Relaxed crystal structures

Sr3OsN3 (P63/m), relaxed in r2SCAN:
{"group": "P6_3/m", "cell": {"a": 7.769, "c": 5.315}, "sites": [["Sr", "6h", 0.3569, 0.0966, 0.25], ["Os", "2c", "1/3", "2/3", 0.25], ["N", "6h", 0.1073, 0.6897, 0.25]]}

Sr3OsO6 (P21/c), relaxed in r2SCAN:
{"group": "P2_1/n", "cell": {"a": 5.836, "b": 6.049, "c": 8.307, "beta": 89.9}, "sites": [["Os", "2a", 0, 0, 0], ["Sr", "2d", 0, 0, 0.5], ["Sr", "4e", 0.5171, 0.9471, 0.2468], ["O", "4e", 0.099, 0.0386, 0.2176], ["O", "4e", 0.7314, 0.1799, 0.0496], ["O", "4e", 0.1675, 0.2611, 0.9401]]}

SrOsO2N (Ima2), relaxed in r2SCAN:
{"group": "Ima2", "cell": {"a": 5.483, "b": 5.525, "c": 8.033}, "sites": [["Sr", "4b", 0.25, 0.2482, 0], ["Os", "4b", 0.25, 0.7228, 0.2504], ["O", "4a", 0, 0, 0.2158], ["O", "4b", 0.25, 0.6898, 0.992], ["N", "4a", 0, 0, 0.7618]]}

SrOs2O6 (R32), relaxed in r2SCAN:
{"group": "R32", "cell": {"a": 5.44, "c": 13.291}, "sites": [["Sr", "3a", 0, 0, 0], ["Os", "6c", 0, 0, 0.2499], ["O", "9d", 0.4694, 0, 0], ["O", "9e", 0.5326, 0, 0.5]]}

MnOsN2 (Pc), relaxed in r2SCAN:
{"group": "Pc", "cell": {"a": 5.461, "b": 6.403, "c": 5.381, "beta": 110.24}, "sites": [["Mn", "2a", 0, 0.1077, 0], ["Mn", "2a", 0.4475, 0.3492, 0.0465], ["Os", "2a", 0.4984, 0.1023, 0.5208], ["Os", "2a", 0.9499, 0.3344, 0.5597], ["N", "2a", 0.0681, 0.396, 0.9353], ["N", "2a", 0.1128, 0.1468, 0.3845], ["N", "2a", 0.583, 0.3959, 0.4338], ["N", "2a", 0.6316, 0.1487, 0.9111]]}

MgOsN2 (I-42d), no spin, relaxed in r2SCAN:
{"group": "I-42d", "cell": {"a": 4.537, "c": 9.713}, "sites": [["Mg", "4a", 0, 0, 0], ["Os", "4b", 0, 0, 0.5], ["N", "8d", 0.2827, 0.25, 0.125]]}

OsN2F3 (C2/c), relaxed in r2SCAN:
{"group": "C2/c", "cell": {"a": 5.441, "b": 8.316, "c": 7.667, "beta": 102.58}, "sites": [["Os", "4a", 0, 0, 0], ["F", "4e", 0, 0.0717, 0.25], ["F", "8f", 0.3087, 0.8892, 0.1001], ["N", "8f", 0.1923, 0.1938, -0.0062]]}

OsN4F3 (Cc), relaxed in r2SCAN:
{"group": "Cc", "cell": {"a": 4.999, "b": 8.609, "c": 11.608, "beta": 86.91}, "sites": [["Os", "4a", 0, 0.0396, 0], ["N", "4a", 0.1953, 0.2331, -0.0017], ["N", "4a", 0.8077, 0.845, -0.0013], ["N", "4a", 0.8128, 0.0985, 0.1519], ["N", "4a", 0.7103, 0.1339, 0.2339], ["F", "4a", 0.2815, 0.9419, 0.0838], ["F", "4a", 0.1723, -0.0126, 0.8563], ["F", "4a", 0.7135, 0.1382, 0.9223]]}

SrOsO4 (Pc), relaxed in r2SCAN:
{"group": "Pc", "cell": {"a": 5.724, "b": 5.158, "c": 5.468, "beta": 97.66}, "sites": [["Sr", "2a", 0, 0.2234, 0], ["Os", "2a", 0.4437, 0.2516, 0.571], ["O", "2a", 0.128, 0.3401, 0.5703], ["O", "2a", 0.3217, 0.0218, 0.3054], ["O", "2a", 0.535, 0.4918, 0.866], ["O", "2a", 0.7154, 0.0776, 0.6465]]}

Sr2OsO5 (C2/c), relaxed in r2SCAN:
{"group": "C2/c", "cell": {"a": 8.424, "b": 8.403, "c": 7.466, "beta": 102.05}, "sites": [["Os", "4a", 0, 0, 0], ["Sr", "8f", 0.2817, 0.1906, 0.2699], ["O", "4e", 0, 0.0765, 0.25], ["O", "8f", 0.2248, -0.0561, 0.0699], ["O", "8f", 1.0577, 0.2104, 0.9538]]}

OsNCl4 (Cmc21), relaxed in r2SCAN:
{"group": "Cmc2_1", "cell": {"a": 9.953, "b": 9.203, "c": 7.106}, "sites": [["Os", "4a", 0, 0.1917, 0], ["N", "4a", 0, 0.2639, 0.2089], ["Cl", "4a", 0, 0.9464, 0.0623], ["Cl", "4a", 0, 0.3877, 0.8045], ["Cl", "8b", 0.2235, 0.1672, 0.9389]]}
